Relaxed surfaces of WRh7 (C2/m)

Miller indices refer to the conventional cell with roughly a = 8.5 Å, b = 3.8 Å, c = 7.6 Å, beta = 116.6°. A slab's termination, or an adsorbate's site, needn't be the most stable one. Unless it was free, the lattice is the bulk crystal's, which may come from another functional.

A (31-2) slab (35 Rh and 5 W atoms), relaxed in r2SCAN:
40
Lattice="7.142 0 0 -1.0125 7.0795 0 0 0 23.6166" pbc="T T F"
Rh 4.071 0.575 7.442
Rh 6.636 1.471 7.434
Rh 2.033 2.404 7.428
Rh 5.145 5.894 7.408
Rh 0.488 6.785 7.422
Rh 4.609 3.234 7.455
Rh 2.55 4.975 7.461
W 0.027 4.158 7.557
W 6.116 7.078 9.528
Rh 2.531 0.887 9.629
Rh 5.141 1.746 9.624
Rh 0.493 2.656 9.622
Rh 3.057 3.54 9.592
Rh 5.624 4.441 9.597
Rh 0.981 5.345 9.555
Rh 3.603 6.215 9.628
Rh 5.612 0.299 11.808
Rh 1.014 1.182 11.791
Rh 3.584 2.073 11.801
W 6.119 2.949 11.808
Rh 1.513 3.825 11.816
Rh 4.083 4.715 11.826
Rh -0.515 5.599 11.808
Rh 2.042 6.488 11.808
Rh 6.615 1.457 14.02
Rh 2.039 2.357 14.024
Rh 4.604 3.241 13.995
Rh -0.045 4.151 13.993
Rh 2.565 5.011 13.987
Rh 0.481 6.762 13.989
Rh 4.115 0.552 14.062
W 5.11 5.899 14.088
W 5.069 1.74 16.059
Rh 7.093 0.003 16.208
Rh 2.546 0.923 16.155
Rh 0.488 2.663 16.162
Rh 3.064 3.493 16.189
Rh 5.603 4.427 16.182
Rh 1.025 5.323 16.174
Rh 3.596 6.192 16.195

A (112) slab (35 Rh and 5 W atoms), relaxed in r2SCAN:
40
Lattice="4.6829 0 0 -0.0114 10.7988 0 0 0 23.6032" pbc="T T F"
Rh 3.096 2.728 7.423
Rh 0.783 4.026 7.435
Rh 0.805 6.738 7.419
Rh 3.098 8.05 7.383
Rh 3.14 10.79 7.437
Rh 0.769 1.381 7.46
W 3.097 5.378 7.548
Rh 0.804 9.417 7.453
W 1.554 8.101 9.522
Rh 3.92 1.321 9.638
Rh 1.578 2.697 9.594
Rh 3.893 4.058 9.6
Rh 1.584 5.418 9.555
Rh 3.879 6.754 9.592
Rh 3.888 9.437 9.623
Rh 1.52 10.777 9.608
W 0 0 11.802
Rh 2.338 1.343 11.799
Rh 4.667 2.671 11.824
Rh 2.345 4.033 11.812
Rh -0.006 5.399 11.802
Rh 2.326 6.766 11.791
Rh 0.004 8.128 11.78
Rh 2.333 9.456 11.804
Rh 3.152 0.022 13.996
Rh 0.783 1.362 13.981
Rh 0.793 4.045 14.012
Rh 3.087 5.381 14.048
Rh 0.779 6.741 14.003
Rh 3.094 8.101 14.01
Rh 0.751 9.478 13.965
W 3.117 2.698 14.081
W 1.574 5.421 16.055
Rh 3.902 9.418 16.143
Rh 1.531 0.008 16.167
Rh 3.868 1.382 16.15
Rh 1.574 2.749 16.22
Rh 3.866 4.061 16.184
Rh 3.888 6.773 16.168
Rh 1.576 8.071 16.18

A (31-1) slab (70 Rh and 10 W atoms), relaxed in r2SCAN:
80
Lattice="7.1515 0 0 3.0462 13.6812 0 0 0 26.1399" pbc="T T F"
Rh 9.118 10.302 7.53
Rh 1.498 4.288 7.774
Rh 6.608 11.131 7.773
Rh 6.18 5.091 8.018
Rh 4.093 11.872 8.008
Rh 3.574 5.894 8.336
Rh 8.651 12.741 8.299
W 8.146 6.612 8.683
W 6.111 13.47 8.681
Rh 0.493 0.682 8.834
Rh 5.571 7.541 8.849
Rh 2.983 8.335 9.013
Rh 5.077 1.509 9.085
Rh 7.631 9.146 9.345
Rh 2.537 2.328 9.378
Rh 7.121 3.172 9.54
Rh 5.068 10.016 9.554
Rh 4.572 4.014 9.946
Rh 2.537 10.868 9.968
Rh 2.084 4.899 10.218
Rh 7.171 11.751 10.232
Rh 6.628 5.736 10.535
Rh 4.574 12.573 10.53
W 9.172 13.426 10.748
W 4.091 6.573 10.756
Rh 3.589 0.542 11.07
Rh 8.704 7.396 11.079
Rh 1.002 1.37 11.38
Rh 6.112 8.221 11.383
Rh 5.63 2.207 11.634
Rh 3.579 9.047 11.639
Rh 3.068 3.054 11.96
Rh 8.173 9.897 11.968
Rh 7.655 3.916 12.219
Rh 5.605 10.761 12.215
Rh 5.102 4.763 12.469
Rh 3.049 11.592 12.478
Rh 2.542 5.563 12.79
Rh 7.639 12.405 12.788
W 7.139 6.396 13.07
W 5.086 13.236 13.07
Rh 6.639 0.386 13.352
Rh 4.584 7.228 13.35
Rh 4.077 1.199 13.662
Rh 2.024 8.028 13.671
Rh 1.521 2.03 13.925
Rh 6.623 8.875 13.921
Rh 6.105 2.894 14.172
Rh 4.058 9.738 14.18
Rh 3.547 3.745 14.501
Rh 8.647 10.584 14.506
Rh 8.165 4.57 14.757
Rh 6.124 11.422 14.76
Rh 5.574 5.395 15.061
Rh 3.537 12.249 15.07
W 3.035 6.219 15.384
W 8.151 13.046 15.392
Rh 2.552 0.218 15.61
Rh 7.65 7.055 15.605
Rh 7.106 1.041 15.908
Rh 5.042 7.892 15.922
Rh 4.589 1.923 16.172
Rh 2.554 8.777 16.194
Rh 2.058 2.775 16.586
Rh 7.157 9.619 16.6
Rh 6.646 3.646 16.795
Rh 4.589 10.463 16.761
Rh 4.143 4.457 17.127
Rh 9.2 11.283 17.055
Rh 1.555 5.25 17.291
Rh 6.633 12.11 17.306
W 6.132 6.179 17.457
W 4.061 13.003 17.459
Rh 5.627 0.051 17.841
Rh 3.552 6.897 17.804
Rh 3.033 0.92 18.132
Rh 8.097 7.7 18.122
Rh 0.518 1.66 18.366
Rh 5.628 8.503 18.366
Rh 5.159 2.489 18.61

A (110) slab (21 Rh and 3 W atoms), relaxed in r2SCAN:
24
Lattice="4.6829 0 0 -1.5751 6.9661 0 0 0 25.0066" pbc="T T F"
Rh 1.455 1.333 7.542
Rh 3.869 2.395 8.317
Rh 0.896 5.934 8.316
Rh 1.525 3.489 9.002
W 0.039 0.04 9.125
Rh -0.805 4.575 9.892
Rh 2.372 1.004 9.993
Rh -0.004 2.041 10.791
Rh 1.575 5.567 10.815
Rh 2.352 3.122 11.64
Rh -0.798 6.605 11.667
W 3.123 0.696 12.503
Rh -0.006 4.179 12.503
Rh 0.787 1.753 13.339
Rh 2.32 5.235 13.366
Rh 3.097 2.79 14.191
Rh -0.008 6.317 14.215
Rh 3.875 0.388 15.014
Rh 0.794 3.783 15.115
W 1.525 1.352 15.882
Rh 3.147 4.868 16.005
Rh 3.776 2.423 16.69
Rh 0.802 5.963 16.689
Rh 0.109 0.058 17.464

A (001) slab (28 Rh and 4 W atoms), relaxed in r2SCAN:
32
Lattice="4.6829 0 0 -1.5636 6.9785 0 0 0 28.3924" pbc="T T F"
Rh -0.034 6.291 7.555
Rh 2.335 5.262 8.329
Rh 0.808 1.718 8.375
Rh 3.144 0.715 9.051
Rh 0.021 4.153 9.064
Rh 2.337 3.144 9.977
Rh -0.803 6.637 9.994
W -0.017 2.1 10.747
W 1.544 5.584 10.729
Rh -0.81 4.547 11.649
Rh 2.324 1.06 11.657
Rh 4.638 0.016 12.478
Rh 1.516 3.517 12.462
Rh 3.892 2.444 13.326
Rh 0.773 5.937 13.315
Rh 1.537 1.407 14.201
Rh 3.1 4.893 14.192
Rh 3.863 0.363 15.077
Rh 0.745 3.856 15.066
Rh 3.121 2.783 15.93
Rh -0.002 6.285 15.914
Rh 0.764 1.754 16.744
Rh 2.313 5.24 16.736
W -0.029 4.2 17.645
W 3.093 0.716 17.663
Rh 2.3 3.156 18.416
Rh -0.807 6.642 18.399
Rh -0.067 2.147 19.329
Rh 1.492 5.585 19.342
Rh -0.855 4.582 20.017
Rh 2.302 1.038 20.063
Rh 4.67 0.009 20.838

A (31-1) slab (35 Rh and 5 W atoms), relaxed in r2SCAN with the first 16 atoms held:
40
Lattice="7.142 0 0 2.0554 6.8498 0 0 0 25.8435" pbc="T T F"
W 2.045 5.784 10.79
Rh 7.661 3.577 11.07
Rh 6.139 1.347 11.378
Rh 6.658 6.013 11.634
Rh 5.1 3.805 11.93
Rh 3.542 1.597 12.226
Rh 4.061 6.263 12.482
Rh 2.539 4.033 12.79
W 1.013 1.826 13.07
Rh 8.683 6.469 13.35
Rh 7.161 4.239 13.658
Rh 5.625 2.055 13.914
Rh 6.123 6.697 14.21
Rh 4.564 4.489 14.506
Rh 3.028 2.305 14.762
Rh 1.506 0.075 15.07
Rh 4.998 4.835 7.535
Rh 3.485 2.666 7.772
Rh 2.05 0.471 8.002
Rh 2.529 5.095 8.318
W 1.098 2.86 8.662
Rh 6.644 0.635 8.848
Rh 7.165 5.246 9.03
Rh 5.68 3.063 9.333
Rh 4.116 0.871 9.551
Rh 4.606 5.543 9.963
Rh 3.04 3.379 10.228
Rh 1.518 1.14 10.517
W 2.066 4.713 15.396
Rh 7.657 2.527 15.602
Rh 6.108 0.254 15.928
Rh 6.595 4.971 16.19
Rh 5.074 2.778 16.595
Rh 3.518 0.557 16.775
Rh 4.05 5.216 17.06
Rh 2.55 2.994 17.303
W 0.928 0.811 17.451
Rh 8.694 5.399 17.816
Rh 7.176 3.119 18.126
Rh 5.694 0.989 18.37

A (010) slab (42 Rh and 6 W atoms), relaxed in r2SCAN:
48
Lattice="7.6279 0 0 3.812 7.6518 0 0 0 24.2949" pbc="T T F"
Rh 3.814 0 7.441
Rh 1.85 1.805 7.419
Rh 5.748 1.861 7.425
Rh 3.842 3.819 7.429
Rh 7.598 3.833 7.429
Rh 5.691 5.791 7.425
Rh 9.59 5.847 7.419
W 0 0 7.528
Rh 1.906 3.826 9.196
W 5.72 3.826 9.159
Rh 5.766 0.01 9.288
Rh 3.825 1.923 9.287
Rh 7.62 1.892 9.304
Rh 7.615 5.729 9.287
Rh 3.82 5.76 9.304
Rh 5.674 7.641 9.288
W 0 0 11.219
Rh 3.814 0 11.207
Rh 1.897 1.91 11.186
Rh 5.727 1.929 11.198
Rh 3.84 3.808 11.191
Rh 7.6 3.844 11.191
Rh 5.713 5.722 11.198
Rh 9.543 5.742 11.186
Rh 1.88 0.018 13.104
Rh 3.823 1.916 13.109
Rh 7.621 1.897 13.097
Rh 1.906 3.826 13.088
W 5.72 3.826 13.076
Rh 7.617 5.736 13.109
Rh 3.819 5.755 13.097
Rh 9.56 7.634 13.104
Rh 1.895 1.903 15.008
Rh 5.728 1.934 14.991
Rh 3.858 3.836 15.007
Rh 7.582 3.815 15.007
Rh 5.712 5.718 14.991
Rh 9.545 5.749 15.008
W 0 0 15.135
Rh 3.814 0 15.099
W 5.72 3.826 16.767
Rh 1.878 0.007 16.865
Rh 3.87 2.021 16.876
Rh 7.599 1.965 16.87
Rh 1.906 3.826 16.853
Rh 7.57 5.63 16.876
Rh 3.841 5.687 16.87
Rh 9.562 7.645 16.865

A (100) slab (21 Rh and 3 W atoms), relaxed in r2SCAN with the first 8 atoms held:
24
Lattice="3.822 0 0 0 7.6279 0 0 0 24.336" pbc="T T F"
W 0 0 11.206
Rh 1.911 1.872 11.216
Rh 0 3.814 11.206
Rh 1.911 5.756 11.196
Rh 0 1.892 13.098
Rh 1.911 3.828 13.14
Rh 0 5.726 13.127
Rh 1.911 7.622 13.111
Rh 0 0.212 7.314
Rh 0 3.668 7.368
Rh 1.911 5.714 7.438
W 1.911 1.915 7.533
Rh 1.911 0.007 9.285
Rh 0 1.901 9.311
Rh 1.911 3.818 9.256
Rh 0 5.752 9.275
Rh 1.911 1.903 15.001
Rh 0 3.838 15.042
W 1.911 5.702 15.106
Rh 0 7.601 15.053
Rh 0 1.896 16.833
Rh 1.911 3.798 16.843
Rh 1.911 7.625 16.836
Rh 0 5.713 16.862

A (311) slab (84 Rh and 12 W atoms), relaxed in r2SCAN:
96
Lattice="8.5319 0 0 1.7247 14.1987 0 0 0 25.7888" pbc="T T F"
Rh 5.201 12.676 7.548
Rh 0.82 2.354 7.717
Rh 1.68 9.452 7.718
Rh 7.077 6.48 7.904
Rh 7.862 13.514 7.933
Rh 3.431 3.1 8.194
Rh 4.306 10.255 8.166
W 8.471 0.061 8.477
W 9.347 7.166 8.483
Rh 5.982 3.896 8.644
Rh 6.868 11.032 8.602
Rh 2.529 0.678 8.687
Rh 3.41 7.816 8.748
Rh 8.506 4.562 9.054
Rh 9.381 11.672 9.068
Rh 5.126 1.401 9.178
Rh 5.991 8.501 9.182
Rh 2.53 5.351 9.449
Rh 3.38 12.459 9.42
Rh 7.649 2.12 9.624
Rh 8.508 9.224 9.638
Rh 5.073 6.066 9.884
Rh 5.952 13.159 9.937
W 1.721 2.901 10.041
W 2.587 9.964 10.041
Rh 7.668 6.778 10.382
Rh 8.543 13.881 10.39
Rh 4.249 3.631 10.588
Rh 5.108 10.705 10.602
Rh 0.871 0.431 10.824
Rh 1.742 7.524 10.815
Rh 6.829 4.304 11.095
Rh 7.706 11.404 11.108
Rh 3.427 1.127 11.304
Rh 4.304 8.233 11.309
Rh 0.891 5.001 11.513
Rh 1.768 12.108 11.514
Rh 5.967 1.829 11.786
Rh 6.834 8.932 11.789
W 3.44 5.758 11.951
W 4.297 12.871 11.961
Rh 8.561 2.564 12.217
Rh 9.433 9.672 12.196
Rh 5.944 6.503 12.453
Rh 6.804 13.589 12.457
Rh 2.584 3.287 12.675
Rh 3.45 10.389 12.686
Rh 7.676 0.094 12.903
Rh 8.554 7.198 12.886
Rh 5.114 4.005 13.114
Rh 5.973 11.102 13.103
Rh 1.754 0.79 13.336
Rh 2.619 7.903 13.332
Rh 7.669 4.729 13.572
Rh 8.521 11.819 13.593
W 4.258 1.535 13.838
W 5.126 8.621 13.828
Rh 1.731 5.463 14.003
Rh 2.589 12.559 14
Rh 6.807 2.291 14.275
Rh 7.655 9.383 14.275
Rh 4.271 6.166 14.485
Rh 5.119 13.259 14.479
Rh 0.869 2.988 14.693
Rh 1.716 10.087 14.681
Rh 6.827 6.861 14.965
Rh 7.681 13.968 14.974
Rh 3.449 3.662 15.201
Rh 4.315 10.786 15.186
Rh 8.562 0.514 15.407
Rh 9.412 7.61 15.399
W 5.977 4.391 15.748
W 6.836 11.528 15.748
Rh 2.625 1.226 15.905
Rh 3.471 8.332 15.852
Rh 8.581 5.172 16.165
Rh 9.447 12.267 16.151
Rh 5.168 1.942 16.34
Rh 6.043 9.033 16.369
Rh 2.573 5.891 16.61
Rh 3.432 12.991 16.607
Rh 7.724 2.73 16.735
Rh 8.574 9.819 16.72
Rh 6.012 13.676 17.041
Rh 1.716 3.397 17.145
Rh 5.169 6.615 17.101
Rh 2.555 10.46 17.187
W 6.883 0.126 17.305
W 7.759 7.232 17.312
Rh 4.267 4.192 17.595
Rh 5.116 11.237 17.623
Rh 0.621 0.812 17.884
Rh 1.56 7.977 17.856
Rh 6.878 4.938 18.072
Rh 7.743 12.04 18.071
Rh 4.222 8.816 18.241

A (11-2) slab (28 Rh and 4 W atoms), relaxed in r2SCAN with the first 16 atoms held:
32
Lattice="4.6829 0 0 1.5442 8.8226 0 0 0 24.2239" pbc="T T F"
Rh 3.883 2.219 10.09
Rh 5.446 4.412 10.084
Rh 2.329 6.601 10.076
Rh 3.893 8.795 10.07
W 3.108 4.401 11.43
Rh 4.642 6.593 11.405
Rh 6.221 8.813 11.43
Rh 1.574 2.21 11.455
Rh 2.323 0.008 12.789
Rh 3.886 2.202 12.783
Rh 0.77 4.391 12.775
Rh 2.333 6.584 12.769
W 1.548 2.191 14.129
Rh 3.082 4.382 14.104
Rh 4.662 6.602 14.129
Rh 0.014 0 14.154
Rh 3.894 2.19 7.526
Rh 5.41 4.492 7.492
Rh 2.335 6.616 7.472
Rh 3.909 8.74 7.488
Rh 1.564 8.82 8.607
Rh 1.543 2.191 8.709
Rh 3.094 4.398 8.687
W 4.663 6.611 8.687
Rh 3.879 2.179 15.533
Rh 5.444 4.364 15.478
Rh 2.322 6.606 15.55
Rh 3.865 8.801 15.557
W 6.212 8.788 16.589
Rh 1.493 2.159 16.736
Rh 4.705 6.629 16.736
Rh 3.101 4.39 16.759

A (42-1) slab (56 Rh and 8 W atoms), relaxed in r2SCAN with the first 24 atoms held:
64
Lattice="7.142 0 0 3.0882 11.0455 0 0 0 25.8921" pbc="T T F"
Rh 5.607 9.011 10.92
Rh 4.077 0.187 11.086
Rh 5.636 2.409 11.252
Rh 7.171 4.599 11.453
Rh 8.693 6.844 11.612
W 3.078 9.061 11.793
Rh 1.517 0.233 11.974
Rh 3.038 2.478 12.133
Rh 4.574 4.668 12.334
Rh 6.133 6.89 12.5
Rh 7.691 9.111 12.666
Rh 6.139 0.255 12.866
Rh 7.661 2.501 13.026
W 2.045 4.718 13.207
Rh 3.572 6.935 13.388
Rh 5.094 9.181 13.547
Rh 3.542 0.325 13.748
Rh 5.1 2.546 13.914
Rh 6.658 4.768 14.08
Rh 8.194 6.958 14.28
Rh 2.574 9.203 14.44
W 1.013 0.375 14.621
Rh 2.539 2.592 14.802
Rh 4.061 4.837 14.961
Rh 8.705 8.773 7.482
Rh 1.495 2.235 7.805
W 10.141 11.015 7.817
Rh 3.028 4.53 7.99
Rh 4.568 6.665 8.175
Rh 6.175 8.828 8.329
Rh 4.605 0.023 8.467
Rh 6.164 2.216 8.592
Rh 7.645 4.464 8.827
W 2.139 6.697 9.018
Rh 3.643 8.934 9.134
Rh 2.023 0.12 9.199
Rh 3.583 2.279 9.488
Rh 5.119 4.525 9.564
Rh 6.715 6.724 9.787
Rh 8.222 8.922 10.017
Rh 6.654 0.159 10.218
W 1.031 2.378 10.291
Rh 2.551 4.555 10.586
Rh 4.064 6.811 10.737
Rh 5.602 7.036 15.144
Rh 7.175 9.243 15.333
Rh 5.596 0.438 15.49
Rh 7.147 2.622 15.659
Rh 1.552 4.874 15.844
W 3.073 7.089 16.119
Rh 4.587 9.347 16.204
Rh 2.993 0.526 16.474
Rh 4.502 2.713 16.6
Rh 6.085 4.963 16.868
Rh 7.716 7.133 16.89
Rh 9.165 9.28 17.062
Rh 0.492 0.535 17.196
W 1.926 2.769 17.294
Rh 3.578 4.995 17.561
Rh 5.053 7.195 17.687
Rh 6.668 9.393 17.841
Rh 5.148 0.584 18.01
Rh 6.656 2.79 18.205
Rh 8.209 4.883 18.407

A (312) slab (49 Rh and 7 W atoms), relaxed in r2SCAN:
56
Lattice="7.1515 0 0 3.0589 9.9933 0 0 0 25.6466" pbc="T T F"
Rh 6.808 7.043 7.475
Rh 5.739 9.625 7.516
Rh 8.215 9.12 8.145
Rh 3.009 4.324 8.212
Rh 4.142 1.658 8.257
W 9.142 6.633 8.344
Rh 6.645 1.225 8.99
Rh 5.577 3.762 8.988
Rh 4.654 6.242 8.997
Rh 3.585 8.727 8.964
W 6.133 8.309 9.588
Rh 2.01 0.832 9.697
Rh 1.038 3.332 9.651
Rh 7.187 5.79 9.682
Rh 4.597 0.414 10.522
Rh 3.577 2.894 10.515
Rh 2.563 5.404 10.508
Rh 8.678 7.908 10.491
W 0.01 0.005 11.216
Rh 6.125 2.474 11.276
Rh 5.119 5 11.315
Rh 4.127 7.528 11.266
Rh 1.539 2.074 12.035
Rh 6.645 7.093 12.048
Rh 5.618 9.59 12.048
Rh 7.68 4.564 12.073
W 4.088 1.669 12.823
Rh 2.041 6.665 12.823
Rh 8.193 9.202 12.795
Rh 3.041 4.129 12.852
Rh 6.636 1.264 13.612
Rh 5.616 3.741 13.599
Rh 4.589 6.237 13.599
Rh 3.555 8.767 13.574
Rh 6.116 8.33 14.332
Rh 2.051 0.864 14.371
W 8.165 3.332 14.43
Rh 7.108 5.803 14.38
Rh 4.598 0.443 15.131
Rh 3.578 2.924 15.125
Rh 8.671 7.927 15.139
Rh 2.556 5.423 15.156
Rh 6.165 2.506 15.95
Rh 7.137 0.005 15.996
Rh 4.047 7.541 15.965
W 5.101 5.021 16.058
Rh 1.53 2.112 16.656
Rh 7.65 4.604 16.682
Rh 6.58 7.089 16.65
Rh 5.657 9.569 16.658
W 2.092 6.698 17.303
Rh 4.033 1.679 17.389
Rh 8.225 9.007 17.435
Rh 3.019 4.211 17.502
Rh 5.495 3.705 18.131
Rh 4.426 6.288 18.171

A (31-3) slab (42 Rh and 6 W atoms), relaxed in r2SCAN with the first 18 atoms held:
48
Lattice="7.1515 0 0 -3.0766 7.976 0 0 0 26.2253" pbc="T T F"
Rh 1.528 6.954 11.034
Rh -1.035 7.828 11.281
Rh 6.63 0.725 11.528
Rh 4.097 1.563 11.801
Rh 1.524 2.409 12.015
W -1.029 3.249 12.259
Rh 3.57 4.088 12.502
Rh 0.997 4.935 12.716
Rh -1.536 5.773 12.989
Rh 3.053 6.646 13.236
Rh 0.49 7.519 13.484
Rh 1.033 0.381 13.756
Rh 5.611 1.227 13.971
W 3.059 2.067 14.214
Rh 0.507 2.907 14.457
Rh 5.085 3.753 14.672
Rh 2.552 4.591 14.944
Rh -0.011 5.464 15.192
Rh 1.024 2.267 7.482
Rh 5.665 3.186 7.735
Rh 3.082 3.92 7.927
Rh 0.542 4.773 8.156
W -2.059 5.574 8.514
Rh 2.567 6.43 8.6
Rh -0.036 7.287 8.843
Rh 0.562 0.173 9.069
Rh 5.122 0.993 9.307
Rh 2.566 1.875 9.574
Rh 0.019 2.751 9.845
Rh 4.578 3.584 10.093
W 2.051 4.455 10.245
Rh -0.522 5.269 10.567
Rh 4.05 6.133 10.736
Rh 4.592 6.336 15.395
Rh 2.068 7.169 15.715
Rh 2.558 0.056 15.906
W 0 0.856 16.221
Rh 4.599 1.743 16.374
Rh 1.988 2.581 16.714
Rh -0.527 3.451 16.886
Rh 4.059 4.3 17.154
Rh 1.456 5.157 17.33
Rh -1.012 5.979 17.598
Rh 3.563 6.823 17.85
W 1.069 7.737 17.944
Rh 1.505 0.483 18.29
Rh 6.112 1.322 18.528
Rh 3.561 2.091 18.732

A (31-4) slab (49 Rh and 7 W atoms), relaxed in r2SCAN:
56
Lattice="7.1515 0 0 -0.0127 9.3643 0 0 0 27.2159" pbc="T T F"
Rh 4.616 5.611 7.556
Rh 2.079 6.33 7.89
Rh 6.677 7.063 8.291
Rh 4.072 3.187 8.702
W 4.028 7.758 8.816
Rh 1.561 3.947 9.149
Rh 1.522 8.594 9.075
Rh 6.167 4.667 9.447
Rh 6.099 9.358 9.44
Rh 3.626 0.801 9.811
Rh 3.571 5.465 9.938
Rh 1.024 1.553 10.233
W 1.011 6.237 10.223
Rh 5.627 2.347 10.661
Rh 5.614 7.008 10.72
Rh 3.011 7.806 11.087
Rh 3.055 3.096 11.157
Rh 0.473 3.901 11.549
Rh 0.491 8.547 11.562
Rh 5.104 0.009 11.896
W 5.115 4.692 11.939
Rh 2.523 0.798 12.353
Rh 2.525 5.435 12.389
Rh -0.001 1.564 12.805
Rh 7.129 6.219 12.792
Rh 4.593 2.341 13.177
Rh 4.596 6.975 13.2
W 2.035 3.108 13.608
Rh 2.029 7.79 13.608
Rh 6.629 3.875 14.039
Rh 6.613 8.605 14.016
Rh 4.071 4.652 14.411
Rh 4.08 9.361 14.424
Rh 1.545 0.781 14.827
Rh 1.547 5.418 14.863
W 6.107 1.524 15.277
Rh 6.118 6.207 15.32
Rh 3.597 2.315 15.667
Rh 3.567 7.033 15.654
Rh 1.015 3.12 16.059
Rh 1.046 7.774 16.129
Rh 5.595 8.573 16.496
Rh 5.594 3.869 16.555
Rh 3.046 4.663 16.983
W 3.047 9.343 16.993
Rh 0.499 0.751 17.278
Rh 0.444 5.415 17.405
Rh 5.055 1.549 17.769
Rh 5.11 6.222 17.776
Rh 2.509 2.269 18.067
Rh 2.535 6.986 18.141
W 0.03 7.823 18.399
Rh -0.002 3.029 18.514
Rh 4.532 8.517 18.924
Rh 1.978 9.25 19.326
Rh 6.606 0.605 19.66

A (42-1) slab (56 Rh and 8 W atoms), relaxed in r2SCAN with the first 24 atoms held:
64
Lattice="7.142 0 0 3.0882 11.0455 0 0 0 25.8702" pbc="T T F"
Rh 4.077 0.187 10.905
Rh 5.636 2.409 11.071
Rh 7.171 4.599 11.271
Rh 8.693 6.844 11.431
W 3.078 9.061 11.612
Rh 1.517 0.233 11.793
Rh 3.038 2.478 11.952
Rh 4.574 4.668 12.153
Rh 6.133 6.89 12.319
Rh 7.691 9.111 12.484
Rh 6.139 0.255 12.685
Rh 7.661 2.501 12.845
W 2.045 4.718 13.026
Rh 3.572 6.935 13.207
Rh 5.094 9.181 13.366
Rh 3.542 0.325 13.567
Rh 5.1 2.546 13.733
Rh 6.658 4.768 13.898
Rh 8.194 6.958 14.099
Rh 2.574 9.203 14.258
W 1.013 0.375 14.44
Rh 2.539 2.592 14.621
Rh 4.061 4.837 14.78
Rh 5.597 7.027 14.981
W 7.085 0.059 7.649
Rh 1.506 2.244 7.639
Rh 3.042 4.524 7.807
Rh 4.552 6.672 8.006
Rh 6.134 8.842 8.19
Rh 7.748 10.994 8.251
Rh 6.17 2.24 8.43
Rh 7.651 4.475 8.647
W 2.158 6.661 8.93
Rh 3.59 8.953 8.863
Rh 2.039 0.135 9.04
Rh 3.594 2.268 9.321
Rh 5.127 4.524 9.381
Rh 6.708 6.731 9.625
Rh 8.238 8.895 9.745
Rh 6.641 0.135 10.045
W 1.033 2.383 10.129
Rh 2.559 4.558 10.38
Rh 4.078 6.833 10.567
Rh 5.619 9.02 10.74
Rh 7.168 9.253 15.129
Rh 5.598 0.426 15.309
Rh 7.153 2.618 15.49
Rh 1.543 4.879 15.655
W 3.092 7.086 15.917
Rh 4.578 9.334 16.045
Rh 2.991 0.529 16.295
Rh 4.532 2.703 16.422
Rh 6.09 4.942 16.667
Rh 7.644 7.149 16.702
Rh 9.157 9.299 16.902
Rh 0.485 0.537 17.018
W 1.942 2.782 17.117
Rh 3.578 4.938 17.402
Rh 5.095 7.193 17.569
Rh 6.662 9.403 17.664
Rh 5.132 0.577 17.833
Rh 6.68 2.806 18.039
Rh 8.216 4.945 18.224
Rh 2.568 7.143 18.353

A (31-5) slab (56 Rh and 8 W atoms), relaxed in r2SCAN with the first 26 atoms held:
64
Lattice="7.1515 0 0 3.0511 11.0545 0 0 0 27.2168" pbc="T T F"
Rh 3.037 7.078 11.382
Rh 5.593 11.021 11.603
W 5.099 3.866 11.768
Rh 7.655 7.765 11.933
Rh 7.161 0.654 12.154
Rh 2.546 4.565 12.292
Rh 5.092 8.495 12.473
Rh 4.587 1.369 12.654
Rh 7.125 5.281 12.792
Rh 9.681 9.224 13.013
W 2.035 2.069 13.179
Rh 4.592 5.968 13.344
Rh 7.148 9.911 13.565
Rh 6.634 2.768 13.703
Rh 2.029 6.697 13.884
Rh 4.575 10.627 14.065
Rh 4.061 3.483 14.203
Rh 6.617 7.427 14.424
W 6.123 0.272 14.59
Rh 1.528 4.171 14.755
Rh 4.084 8.114 14.976
Rh 3.57 0.971 15.114
Rh 6.116 4.9 15.295
Rh 8.662 8.83 15.476
Rh 0.997 1.686 15.614
Rh 3.553 5.63 15.835
Rh 4.615 5.449 7.554
Rh 2.078 6.102 7.984
Rh 4.075 2.872 8.365
Rh 6.674 6.792 8.516
Rh 1.559 3.564 8.889
W 4.041 7.382 9.117
Rh 3.569 0.387 9.242
Rh 6.173 4.249 9.279
Rh 8.694 8.165 9.489
Rh 1.011 1.057 9.718
Rh 3.578 4.95 9.885
Rh 6.081 8.914 9.935
Rh 5.628 1.773 10.19
W 8.171 5.674 10.284
Rh 3.592 9.593 10.51
Rh 3.064 2.409 10.766
Rh 5.618 6.368 10.897
Rh 8.174 10.276 11.001
Rh 7.627 3.166 11.251
W 6.104 9.556 16.058
Rh 5.598 2.393 16.199
Rh 8.196 6.318 16.387
Rh 3.547 10.232 16.498
Rh 3.033 3.1 16.748
Rh 5.599 7.028 16.86
Rh 8.122 10.985 17.047
Rh 7.592 3.811 17.274
Rh 2.497 0.572 17.487
W 3.074 7.714 17.526
Rh 5.103 4.501 17.74
Rh 7.612 8.427 17.917
Rh 7.129 1.256 18.039
Rh 2.546 5.21 18.255
Rh 5.051 9.131 18.399
W 7.17 5.983 18.598
Rh 9.649 9.8 18.857
Rh 4.586 6.571 19.255
Rh 9.082 7.244 19.761
